Relaxed structures from a DFT study of interstitial H in amorphous InGaZnO4 of low density (4.75 g/cm³)

They can include metastable forms and reference structures, such as a clean host or a free molecule. Learned potentials proposed many of the starting structures, and made any amorphous part.

A periodic cell (Ga24HIn24O96Zn24, charge +1), relaxed in r2SCAN:
169
Lattice="13.7055 0 0 0 13.7055 0 0 0 13.7055" pbc="T T T"
Zn 12.091 11.43 0.05
O 2.191 12.734 0.042
In 6.964 1.509 0.124
O 7.515 8.251 0.182
Zn 1.091 10.943 0.246
O 13.096 1.053 0.389
Ga 7.622 6.418 0.385
Ga 3.128 8.346 0.397
O 4.864 7.998 0.733
O 10.326 11.576 0.721
In 3.981 11.518 0.825
Ga 10.353 7.511 0.881
O 8.569 0.517 0.984
Zn 3.738 2.08 1.033
O 6.286 5.274 0.99
O 11.772 6.303 0.982
In 10.306 4.43 1.136
In 0.038 6.925 1.135
O 5.87 10.681 1.065
O 2.504 9.989 1.176
O 5.56 2.345 1.331
O 9.148 6.154 1.316
O 2.126 7.141 1.324
In 1.014 0.181 1.417
O 13.508 12.045 1.403
Ga 6.412 8.968 1.545
Zn 12.205 1.947 1.767
O 8.715 3.158 1.934
Zn 4.991 6.452 1.931
O 2.257 1.722 2.125
Zn 6.771 3.753 2.132
O 10.575 8.703 2.195
O 11.774 3.685 2.322
O 13.463 8.686 2.286
In 9.749 10.605 2.37
Ga 9.15 1.46 2.535
O 7.851 9.77 2.586
O 3.907 12.342 2.733
O 10.87 0.915 2.833
O 0.562 5.707 2.842
Zn 1.555 9.173 2.842
O 3.811 5.402 3.009
O 6.068 7.756 3.015
Ga 2.271 6.349 3.071
Ga 12.01 8.763 3.406
In 13.274 11.812 3.472
O 1.202 13.375 3.526
O 13.328 1.888 3.588
In 13.308 4.107 3.692
O 11.574 10.608 3.693
Ga 2.477 12.067 3.871
O 6.356 3.924 3.966
O 2.506 7.943 3.97
O 1.278 10.713 3.971
In 1.732 1.652 4.146
O 8.391 1.195 4.219
O 9.034 11.602 4.161
Zn 5.082 12.811 4.226
Ga 7.587 10.378 4.256
Ga 11.897 0.998 4.408
Zn 4.827 4.87 4.536
H 4.385 9.609 4.671
O 1.38 3.609 4.761
Ga 6.043 7.853 4.813
O 12.274 12.98 4.866
O 5.783 0.774 4.965
O 11.842 8.08 5.027
O 6.484 11.688 4.957
Zn 10.757 11.791 5.122
In 7.198 2.649 5.246
O 12.117 4.894 5.193
In 7.954 13.197 5.331
O 4.597 9.042 5.424
O 3.405 12.476 5.369
O 7.285 9.053 5.499
O 5.686 6.353 5.739
O 2.903 1.79 6.029
O 11.371 1.804 5.962
In 12.821 6.69 6.041
In 2.573 8.308 6.035
In 10.673 3.776 6.064
O 3.854 4.505 6.195
O 1.158 6.78 6.191
Ga 4.666 1.203 6.348
Ga 2.28 3.607 6.357
O 8.678 3.429 6.495
O 9.795 12.722 6.529
Zn 6.187 10.114 6.716
Ga 3.119 11.653 6.989
O 5.926 2.478 7.055
O 2.086 10.053 7.054
Ga 4.597 5.913 7.154
Zn 10.823 0.529 7.352
O 7.284 13.461 7.378
O 4.79 11.131 7.507
O 3.38 7.157 7.673
O 4.481 0.068 7.765
O 1.391 4.108 7.862
O 10.679 4.806 7.874
Zn 8.787 12.116 8.045
O 13.034 6.515 8.116
Zn 7.58 1.464 8.18
In 1.445 6.203 8.227
O 7.273 10.884 8.171
Ga 5.889 12.439 8.191
O 1.975 12.475 8.214
O 9.503 1.537 8.432
Zn 9.302 3.582 8.467
Ga 5.385 3.247 8.678
O 5.188 5.075 8.709
In 2.729 0.699 8.764
O 0.784 1.355 8.929
Zn 0.241 3.139 9.107
Ga 11.826 5.565 9.09
In 1.522 10.523 9.06
O 11.64 13.507 9.07
O 3.879 2.458 9.375
Zn 13.605 13.487 9.587
O 6.82 2.529 9.656
O 13.408 11.46 9.946
O 9.201 11.815 9.889
O 12.626 4.155 10.01
Zn 7.845 10.31 9.967
O 3.345 10.646 10.021
O 5.952 12.714 10.017
Zn 10.265 0.942 10.111
O 2.128 6.111 10.194
O 0.734 8.89 10.185
In 11.221 11.76 10.204
O 9.423 3.638 10.358
In 4.13 5.747 10.447
O 8.675 8.564 10.415
O 11.23 6.664 10.467
O 11.438 9.725 10.742
O 3.204 0.147 10.807
Zn 4.197 12.193 10.812
O 5.165 7.451 10.866
Ga 10.352 8.243 10.981
Ga 8.06 2.716 11.075
Ga 13.252 9.902 11.106
Zn 11.191 3.476 11.203
In 4.287 9.326 11.243
Ga 7.038 13.472 11.243
O 8.566 0.853 11.278
O 6.429 9.831 11.314
In 4.316 2.08 11.41
Zn 1.362 7.431 11.416
O 11.415 1.613 11.492
O 0.405 0.113 11.588
In 7.112 7.863 11.631
O 4.67 4.153 11.673
O 5.825 0.828 12.212
Ga 2.094 0.238 12.282
O 7.48 5.972 12.301
O 2.745 8.458 12.345
O 11.376 12.725 12.259
Ga 12.545 0.568 12.401
In 11.885 6.129 12.429
O 4.438 11.262 12.516
O 7.658 12.311 12.534
O 7.497 3.165 12.728
Zn 6.163 4.59 12.746
O 0.068 6.856 12.725
O 10.493 7.791 12.783
O 11.035 4.323 12.904
O 13.39 10.342 12.86
Zn 6.411 10.916 12.934
O 2.942 1.746 12.979
In 9.458 13.002 13.203

A periodic cell (Ga24HIn24O96Zn24, charge +1), relaxed in HSE06:
169
Lattice="13.7055 0 0 0 13.7055 0 0 0 13.7055" pbc="T T T"
O 2.185 12.755 0.043
In 6.961 1.517 0.102
Zn 12.087 11.433 0.064
O 7.5 8.248 0.177
Zn 1.092 10.972 0.238
O 13.093 1.05 0.406
Ga 7.629 6.424 0.378
Ga 3.129 8.35 0.396
O 4.856 8.015 0.76
In 3.985 11.502 0.829
O 10.317 11.55 0.75
Ga 10.37 7.513 0.891
O 8.559 0.527 0.966
Zn 3.728 2.098 1.027
O 6.298 5.283 0.987
O 11.783 6.313 0.987
In 10.317 4.438 1.14
In 0.048 6.905 1.146
O 5.872 10.681 1.063
O 2.5 9.995 1.157
O 5.563 2.345 1.305
O 9.162 6.155 1.292
O 2.121 7.168 1.341
In 1.013 0.184 1.418
O 13.505 12.054 1.412
Ga 6.418 8.973 1.548
Zn 12.21 1.961 1.785
O 8.73 3.157 1.92
Zn 5.011 6.461 1.935
O 2.25 1.722 2.119
Zn 6.777 3.75 2.124
O 10.572 8.684 2.223
O 11.784 3.708 2.318
O 13.456 8.64 2.318
In 9.761 10.58 2.4
Ga 9.141 1.462 2.529
O 7.852 9.788 2.587
O 3.901 12.348 2.715
O 10.861 0.94 2.841
O 0.589 5.673 2.818
Zn 1.548 9.167 2.842
O 3.822 5.424 3.014
O 6.09 7.763 3.025
Ga 2.276 6.355 3.072
Ga 12.009 8.748 3.433
In 13.277 11.819 3.471
O 1.201 13.392 3.52
O 13.315 1.905 3.599
In 13.292 4.128 3.705
O 11.599 10.598 3.697
O 1.279 10.732 3.941
Ga 2.476 12.084 3.856
O 6.369 3.911 3.961
O 2.483 7.938 3.99
In 1.715 1.673 4.127
O 8.368 1.173 4.204
O 9.059 11.566 4.185
Zn 5.085 12.819 4.215
Ga 7.586 10.377 4.26
Ga 11.893 1.006 4.411
Zn 4.847 4.868 4.531
H 4.381 9.584 4.693
O 1.351 3.61 4.764
Ga 6.05 7.844 4.819
O 12.271 12.984 4.847
O 6.508 11.714 4.923
O 5.76 0.793 4.95
O 11.821 8.079 5.057
Zn 10.78 11.769 5.143
In 7.189 2.633 5.236
O 12.1 4.904 5.204
In 7.98 13.182 5.325
O 4.593 9.01 5.434
O 3.406 12.453 5.356
O 7.277 9.058 5.501
O 5.706 6.347 5.748
O 2.899 1.804 5.981
O 11.368 1.815 5.96
In 2.554 8.301 6.044
In 10.662 3.779 6.072
In 12.782 6.697 6.08
O 3.84 4.516 6.171
O 1.109 6.821 6.22
Ga 4.65 1.212 6.33
Ga 2.278 3.608 6.338
O 8.675 3.412 6.472
O 9.801 12.72 6.532
Zn 6.187 10.082 6.748
O 5.91 2.481 7.036
Ga 3.121 11.643 6.978
Ga 4.592 5.905 7.141
O 2.091 10.046 7.062
Zn 10.821 0.536 7.357
O 7.287 13.457 7.362
O 4.799 11.143 7.488
O 3.365 7.137 7.648
O 4.471 0.077 7.747
O 1.402 4.11 7.848
O 10.665 4.82 7.869
Zn 8.786 12.097 8.04
O 13.025 6.496 8.136
Zn 7.595 1.464 8.158
In 1.436 6.194 8.22
O 7.268 10.879 8.178
O 1.998 12.458 8.218
Ga 5.887 12.45 8.179
O 9.514 1.555 8.428
Zn 9.296 3.598 8.477
Ga 5.387 3.24 8.667
O 5.158 5.063 8.698
In 2.744 0.672 8.787
O 0.813 1.346 8.937
Zn 0.261 3.135 9.096
Ga 11.814 5.55 9.105
In 1.536 10.521 9.065
O 11.632 13.503 9.09
O 3.905 2.428 9.387
O 6.853 2.572 9.609
Zn 13.593 13.502 9.6
O 13.409 11.462 9.943
O 9.227 11.78 9.873
O 12.618 4.13 9.993
Zn 7.858 10.291 9.964
O 3.354 10.627 10.025
O 5.947 12.725 10.005
Zn 10.258 0.949 10.118
O 2.14 6.119 10.174
O 0.746 8.91 10.202
In 11.228 11.759 10.215
O 9.434 3.64 10.369
In 4.131 5.751 10.437
O 8.684 8.546 10.428
O 11.238 6.656 10.486
O 11.445 9.725 10.739
O 3.195 0.134 10.821
O 5.173 7.449 10.837
Zn 4.199 12.182 10.819
Ga 10.365 8.24 10.989
Ga 8.058 2.721 11.055
Ga 13.255 9.916 11.105
O 8.537 0.864 11.234
Zn 11.199 3.473 11.227
In 4.297 9.314 11.236
Ga 7.026 13.484 11.235
O 6.43 9.816 11.318
In 4.303 2.095 11.418
Zn 1.368 7.424 11.418
O 11.403 1.608 11.511
O 0.387 0.127 11.603
In 7.109 7.855 11.617
O 4.659 4.166 11.668
O 5.819 0.845 12.198
Ga 2.08 0.251 12.282
O 7.473 5.982 12.298
O 2.784 8.422 12.339
O 11.348 12.729 12.286
Ga 12.529 0.571 12.422
In 11.895 6.142 12.445
O 4.434 11.251 12.525
O 7.654 12.325 12.524
O 7.478 3.159 12.701
Zn 6.16 4.597 12.744
O 0.082 6.832 12.741
O 10.521 7.809 12.796
O 11.056 4.343 12.919
O 13.39 10.361 12.854
Zn 6.41 10.918 12.929
O 2.931 1.762 12.966
In 9.441 12.959 13.245

A periodic cell (Ga24HIn24O96Zn24, charge -1), relaxed in r2SCAN:
169
Lattice="13.7055 0 0 0 13.7055 0 0 0 13.7055" pbc="T T T"
In 6.904 1.427 0.195
O 7.488 8.219 0.186
Zn 1.108 10.918 0.152
O 13.09 1.042 0.327
Ga 7.587 6.394 0.427
Ga 3.127 8.281 0.391
O 10.337 11.598 0.703
Zn 3.732 2.089 0.833
Ga 10.363 7.481 0.848
O 4.844 7.927 0.788
In 3.972 11.498 0.756
O 11.785 6.277 0.942
O 8.549 0.465 1.024
O 6.266 5.231 1.023
O 5.832 10.623 1.02
In 10.277 4.39 1.104
In 0.059 6.896 1.1
O 2.492 9.96 1.112
In 1.05 0.155 1.285
O 9.156 6.134 1.302
O 2.15 7.025 1.286
O 13.532 12.037 1.31
O 5.518 2.316 1.381
Ga 6.389 8.931 1.572
Zn 12.216 1.901 1.744
O 2.241 1.746 1.969
O 8.7 3.153 1.978
Zn 4.989 6.4 2.039
O 10.577 8.702 2.14
Zn 6.699 3.725 2.208
O 11.807 3.669 2.236
O 13.476 8.69 2.19
In 9.706 10.596 2.334
Ga 9.139 1.444 2.544
O 7.815 9.784 2.578
O 3.866 12.381 2.636
O 10.873 0.924 2.834
Zn 1.552 9.198 2.81
O 0.541 5.73 2.864
O 6.128 7.689 3.023
Ga 2.27 6.347 3.098
O 3.818 5.409 3.2
Ga 12.035 8.776 3.33
In 13.259 11.848 3.382
O 1.21 13.384 3.408
O 13.32 1.891 3.591
In 13.312 4.088 3.647
O 11.591 10.609 3.624
Ga 2.476 12.061 3.813
O 2.483 7.973 3.909
O 1.241 10.746 3.905
In 1.769 1.642 4.012
O 6.283 3.918 4.041
O 9.049 11.557 4.145
Zn 5.078 12.773 4.123
O 8.412 1.194 4.242
Ga 7.557 10.344 4.291
Ga 11.889 1.005 4.419
O 1.444 3.6 4.663
Zn 4.813 4.919 4.804
Ga 5.967 7.893 4.823
O 6.495 11.741 4.824
O 12.276 12.976 4.821
O 5.77 0.761 4.889
O 11.937 8.045 4.941
Zn 10.754 11.791 5.072
O 12.164 4.879 5.178
In 7.211 2.643 5.265
O 3.394 12.494 5.31
In 7.927 13.176 5.307
O 7.332 9.011 5.49
O 4.674 8.962 5.605
O 5.693 6.352 5.817
In 12.973 6.686 5.947
O 2.853 1.67 5.958
O 11.334 1.796 5.972
In 2.738 8.312 5.985
In 10.7 3.803 6.065
O 1.3 6.729 6.111
Ga 4.654 1.103 6.273
Ga 2.222 3.493 6.312
O 3.894 4.22 6.43
O 8.706 3.48 6.463
O 9.774 12.69 6.498
Zn 6.016 9.708 6.929
Ga 3.108 11.617 6.91
O 2.041 10.044 6.976
O 5.951 2.415 7.058
Zn 10.685 0.531 7.345
O 7.25 13.404 7.356
O 4.737 11.082 7.514
Ga 5.16 6.765 7.559
O 4.489 0.032 7.728
O 3.381 7.21 7.743
O 1.286 4.052 7.767
O 10.705 4.701 7.933
Ga 4.789 3.608 7.96
O 13.112 6.47 8.035
H 6.09 7.981 8.034
Zn 8.729 12.032 7.979
In 1.57 6.136 8.145
O 7.228 10.777 8.139
Ga 5.892 12.331 8.143
O 1.959 12.458 8.148
Zn 7.278 1.386 8.332
Zn 9.255 3.48 8.432
O 9.303 1.447 8.452
In 2.708 0.703 8.644
O 5.269 5.223 8.694
O 0.75 1.334 8.855
Ga 11.894 5.561 9.042
In 1.525 10.487 8.98
O 11.602 13.5 9.023
O 3.802 2.566 9.133
Zn 0.209 3.112 9.097
Zn 13.595 13.459 9.515
O 9.198 11.729 9.809
Zn 7.818 10.249 9.94
O 13.391 11.441 9.877
O 6.644 2.01 10.048
O 12.64 4.165 10.03
O 3.306 10.599 10.014
O 5.999 12.635 9.985
Zn 10.235 0.914 10.086
O 0.737 8.864 10.145
O 2.14 6.016 10.169
In 11.205 11.745 10.158
O 9.327 3.511 10.341
O 11.263 6.655 10.417
O 8.663 8.503 10.416
In 4.144 5.634 10.465
O 3.307 0.161 10.65
O 11.432 9.701 10.695
Zn 4.219 12.147 10.737
O 5.126 7.37 10.929
Ga 10.355 8.215 10.949
Ga 13.251 9.884 11.043
In 4.618 2.016 11.096
Zn 11.136 3.468 11.144
Ga 8.043 2.541 11.152
In 4.261 9.27 11.22
O 6.403 9.747 11.277
Ga 7.051 13.408 11.254
O 11.498 1.615 11.364
Zn 1.375 7.376 11.353
O 0.474 0.13 11.518
O 8.689 0.699 11.454
In 7.094 7.794 11.632
O 4.736 4.065 11.665
Ga 2.203 0.297 12.143
O 11.404 12.724 12.206
O 5.817 0.628 12.323
Ga 12.587 0.559 12.316
O 7.491 5.92 12.342
O 2.721 8.412 12.34
In 11.896 6.092 12.389
O 4.437 11.212 12.453
O 7.714 12.15 12.461
O 0.082 6.807 12.683
O 10.51 7.759 12.748
O 3.101 1.783 12.754
O 7.526 3.065 12.806
Zn 6.204 4.508 12.768
O 13.382 10.335 12.793
O 10.98 4.311 12.854
Zn 6.406 10.845 12.899
In 9.443 13.007 13.159
O 2.23 12.746 13.613
Zn 12.087 11.433 13.695

A periodic cell (Ga24HIn24O96Zn24, charge -1), relaxed in HSE06:
169
Lattice="13.7055 0 0 0 13.7055 0 0 0 13.7055" pbc="T T T"
Zn 1.102 10.95 0.147
In 6.897 1.43 0.183
O 7.473 8.213 0.18
O 13.088 1.045 0.341
Ga 7.594 6.397 0.421
Ga 3.128 8.287 0.388
O 10.318 11.597 0.71
Zn 3.72 2.108 0.828
O 4.836 7.942 0.806
In 3.972 11.479 0.763
O 11.793 6.292 0.949
Ga 10.375 7.489 0.856
O 8.54 0.48 1.011
O 6.277 5.238 1.021
O 5.829 10.622 1.024
In 10.291 4.404 1.115
In 0.066 6.881 1.109
O 2.482 9.964 1.096
In 1.045 0.162 1.286
O 9.167 6.139 1.283
O 2.145 7.05 1.295
O 13.523 12.052 1.318
O 5.52 2.318 1.36
Ga 6.394 8.934 1.572
Zn 12.221 1.92 1.762
O 2.232 1.748 1.966
O 8.718 3.158 1.971
Zn 5.005 6.409 2.039
Zn 6.707 3.723 2.201
O 11.818 3.695 2.238
O 13.469 8.65 2.222
O 10.575 8.702 2.154
In 9.715 10.591 2.34
Ga 9.132 1.449 2.541
O 7.824 9.793 2.568
O 3.858 12.378 2.623
O 10.866 0.953 2.843
O 0.57 5.69 2.83
Zn 1.544 9.193 2.812
O 6.138 7.701 3.027
Ga 2.276 6.349 3.091
O 3.826 5.426 3.202
Ga 12.027 8.771 3.351
In 13.259 11.856 3.381
O 1.207 13.402 3.403
O 13.31 1.911 3.605
O 11.608 10.609 3.621
In 13.303 4.108 3.664
Ga 2.469 12.078 3.801
O 2.458 7.964 3.926
O 1.238 10.764 3.877
In 1.754 1.662 3.996
O 6.295 3.893 4.038
O 9.066 11.537 4.149
Zn 5.076 12.769 4.117
O 8.394 1.182 4.235
Ga 7.567 10.338 4.281
Ga 11.885 1.016 4.424
O 1.425 3.6 4.671
Zn 4.83 4.905 4.796
Ga 5.981 7.882 4.827
O 6.518 11.75 4.783
O 12.27 12.984 4.804
O 5.763 0.757 4.886
O 11.911 8.049 4.963
Zn 10.765 11.78 5.08
O 12.156 4.898 5.189
In 7.218 2.637 5.267
O 3.39 12.47 5.299
In 7.931 13.167 5.3
O 7.33 9.016 5.483
O 4.675 8.918 5.619
O 5.723 6.333 5.808
O 2.857 1.673 5.91
O 11.329 1.811 5.973
In 12.936 6.708 5.988
In 2.732 8.304 5.991
In 10.701 3.815 6.071
O 1.252 6.777 6.142
Ga 4.646 1.101 6.259
Ga 2.231 3.483 6.302
O 8.715 3.481 6.444
O 3.906 4.192 6.422
O 9.768 12.689 6.494
Zn 6.011 9.69 6.934
Ga 3.11 11.607 6.904
O 2.05 10.033 6.99
O 5.956 2.405 7.051
Zn 10.668 0.537 7.346
O 7.248 13.385 7.345
Ga 5.161 6.737 7.538
O 4.744 11.088 7.492
O 4.479 0.034 7.714
O 3.382 7.167 7.707
O 1.306 4.056 7.758
O 10.694 4.717 7.93
Ga 4.79 3.589 7.958
H 6.092 7.948 8.042
Zn 8.725 12.007 7.969
In 1.564 6.132 8.138
O 13.102 6.458 8.055
O 7.22 10.764 8.147
Ga 5.894 12.322 8.141
O 1.976 12.441 8.152
Zn 7.27 1.369 8.327
Zn 9.256 3.491 8.436
O 9.295 1.458 8.452
In 2.72 0.676 8.665
O 5.261 5.205 8.686
O 0.775 1.326 8.855
In 1.541 10.485 8.987
O 11.591 13.502 9.039
O 3.812 2.543 9.131
Zn 0.232 3.112 9.086
Ga 11.885 5.552 9.057
Zn 13.581 13.475 9.522
O 9.223 11.696 9.79
Zn 7.83 10.228 9.937
O 13.389 11.447 9.873
O 6.64 1.998 10.047
O 12.632 4.143 10.013
O 3.32 10.583 10.016
O 5.995 12.642 9.98
Zn 10.229 0.926 10.093
O 2.156 6.03 10.15
O 0.747 8.886 10.161
In 11.21 11.747 10.162
O 9.33 3.492 10.349
O 11.267 6.649 10.437
O 8.671 8.485 10.43
In 4.151 5.643 10.451
O 3.301 0.152 10.663
O 11.439 9.703 10.691
Zn 4.221 12.139 10.749
O 5.136 7.371 10.91
Ga 10.366 8.216 10.957
Ga 13.251 9.903 11.041
In 4.615 2.029 11.096
Ga 8.037 2.531 11.146
Zn 11.141 3.47 11.17
In 4.272 9.263 11.217
O 6.404 9.735 11.287
Ga 7.037 13.418 11.254
O 11.486 1.617 11.386
Zn 1.38 7.373 11.357
O 0.462 0.154 11.529
O 8.677 0.693 11.453
O 4.734 4.078 11.648
In 7.092 7.788 11.623
Ga 2.194 0.314 12.145
O 11.385 12.734 12.217
O 5.812 0.642 12.318
Ga 12.577 0.567 12.333
O 7.486 5.929 12.34
O 2.754 8.388 12.333
In 11.901 6.11 12.408
O 4.43 11.203 12.466
O 7.703 12.164 12.46
O 3.099 1.798 12.74
O 0.091 6.787 12.698
O 7.507 3.056 12.79
Zn 6.203 4.514 12.763
O 10.532 7.779 12.76
O 13.378 10.358 12.788
O 10.994 4.335 12.87
Zn 6.406 10.844 12.902
In 9.425 12.997 13.167
O 2.221 12.768 13.616
Zn 12.077 11.446 13.703

A periodic cell (Ga24HIn24O96Zn24, charge +1), relaxed in r2SCAN:
169
Lattice="13.7055 0 0 0 13.7055 0 0 0 13.7055" pbc="T T T"
Zn 12.083 11.399 0.033
O 2.194 12.698 0.01
In 6.969 1.469 0.091
O 7.499 8.214 0.18
Zn 1.101 10.932 0.175
Ga 7.643 6.384 0.347
Ga 3.132 8.299 0.332
O 13.103 1.008 0.362
O 4.858 7.944 0.683
O 10.319 11.553 0.703
Ga 10.347 7.486 0.837
In 3.985 11.486 0.811
O 11.768 6.28 0.941
O 8.578 0.495 0.963
Zn 3.751 2.033 1.021
O 6.318 5.229 0.959
O 5.867 10.641 1.04
In 10.332 4.404 1.103
In 0.02 6.905 1.088
O 2.501 9.938 1.127
O 5.573 2.308 1.303
O 9.16 6.122 1.292
O 2.12 7.086 1.261
In 1.02 0.135 1.395
O 13.516 11.995 1.38
Ga 6.389 8.933 1.551
Zn 12.224 1.912 1.743
O 8.751 3.139 1.914
Zn 5.045 6.4 1.882
O 2.264 1.676 2.105
Zn 6.801 3.704 2.101
O 10.59 8.696 2.129
O 11.833 3.672 2.263
O 13.475 8.628 2.284
In 9.708 10.574 2.339
Ga 9.16 1.435 2.515
O 7.834 9.703 2.587
O 3.882 12.309 2.714
O 10.885 0.904 2.811
Zn 1.533 9.201 2.752
O 0.554 5.723 2.85
Ga 2.291 6.218 2.935
O 3.853 5.356 2.974
O 5.904 7.785 3.04
Ga 11.992 8.745 3.371
In 13.265 11.786 3.453
O 1.19 13.328 3.501
O 13.341 1.857 3.585
In 13.331 4.065 3.672
H 3.584 8.143 3.694
O 11.563 10.582 3.659
O 6.363 3.86 3.927
O 2.648 7.917 3.856
Ga 2.471 12.02 3.869
O 1.272 10.662 3.955
In 1.749 1.602 4.128
O 9.009 11.571 4.119
O 8.402 1.17 4.197
Zn 5.057 12.757 4.219
Ga 7.561 10.332 4.26
Ga 11.899 0.974 4.394
Zn 4.875 4.844 4.528
O 1.437 3.598 4.683
O 12.259 12.95 4.844
O 5.788 0.733 4.94
Ga 5.981 7.87 4.869
O 6.465 11.663 4.931
O 11.841 8.026 4.975
Zn 10.727 11.77 5.077
In 7.229 2.632 5.237
O 12.196 4.879 5.193
In 7.916 13.17 5.292
O 3.349 12.533 5.364
O 4.62 8.959 5.546
O 7.303 9.02 5.494
O 5.754 6.271 5.718
O 11.374 1.789 5.941
O 2.913 1.778 5.996
In 10.717 3.78 6.043
In 12.923 6.709 5.975
O 3.863 4.501 6.171
O 1.262 6.932 6.162
In 2.76 8.383 6.196
Ga 4.676 1.173 6.321
Ga 2.3 3.59 6.306
O 8.715 3.44 6.453
O 9.77 12.691 6.491
Zn 5.992 10.023 6.654
O 5.944 2.448 7.03
Ga 3.061 11.717 6.991
Ga 4.663 5.877 7.14
O 2.031 10.11 7.071
Zn 10.795 0.493 7.312
O 7.264 13.417 7.351
O 4.702 11.145 7.522
O 4.466 0.068 7.756
O 1.374 4.106 7.783
O 3.443 7.074 7.782
O 10.698 4.78 7.859
O 13.081 6.483 8.044
Zn 8.739 12.017 7.965
O 7.194 10.82 8.104
Zn 7.574 1.391 8.184
In 1.482 6.185 8.19
Ga 5.875 12.39 8.163
O 1.913 12.519 8.234
O 9.493 1.511 8.399
Zn 9.304 3.556 8.424
Ga 5.409 3.206 8.659
O 5.246 5.033 8.697
In 2.727 0.722 8.76
O 0.781 1.375 8.928
Ga 11.854 5.569 9.039
O 11.639 13.484 9.03
Zn 0.249 3.158 9.079
In 1.491 10.542 9.072
O 3.88 2.466 9.362
Zn 13.61 13.475 9.537
O 6.819 2.464 9.651
O 9.177 11.751 9.812
Zn 7.803 10.255 9.89
O 13.377 11.441 9.939
O 12.646 4.177 9.994
O 3.312 10.647 10.029
O 5.957 12.68 9.991
Zn 10.282 0.93 10.072
O 2.107 6.051 10.181
O 0.709 8.872 10.161
In 11.193 11.742 10.161
O 9.432 3.596 10.319
In 4.124 5.722 10.389
O 11.25 6.672 10.408
O 8.648 8.524 10.375
O 11.406 9.711 10.727
O 3.219 0.144 10.79
Zn 4.204 12.184 10.798
O 5.148 7.425 10.853
Ga 10.329 8.222 10.936
Ga 8.077 2.673 11.051
Ga 13.22 9.873 11.086
Zn 11.206 3.455 11.157
In 4.279 9.308 11.207
Ga 7.047 13.435 11.213
O 8.586 0.808 11.258
O 6.417 9.804 11.285
O 11.444 1.594 11.446
In 4.326 2.067 11.396
Zn 1.347 7.402 11.366
O 0.417 0.076 11.558
O 4.67 4.141 11.649
In 7.094 7.837 11.61
O 5.833 0.797 12.179
O 11.372 12.7 12.231
Ga 2.1 0.221 12.258
O 7.495 5.946 12.264
O 2.724 8.44 12.296
Ga 12.554 0.533 12.366
In 11.877 6.105 12.37
O 4.438 11.239 12.5
O 7.656 12.284 12.519
O 7.509 3.13 12.7
Zn 6.18 4.561 12.698
O 0.055 6.839 12.687
O 10.467 7.746 12.736
O 13.374 10.297 12.844
O 11.033 4.303 12.86
Zn 6.41 10.884 12.91
O 2.951 1.72 12.967
In 9.46 12.98 13.177
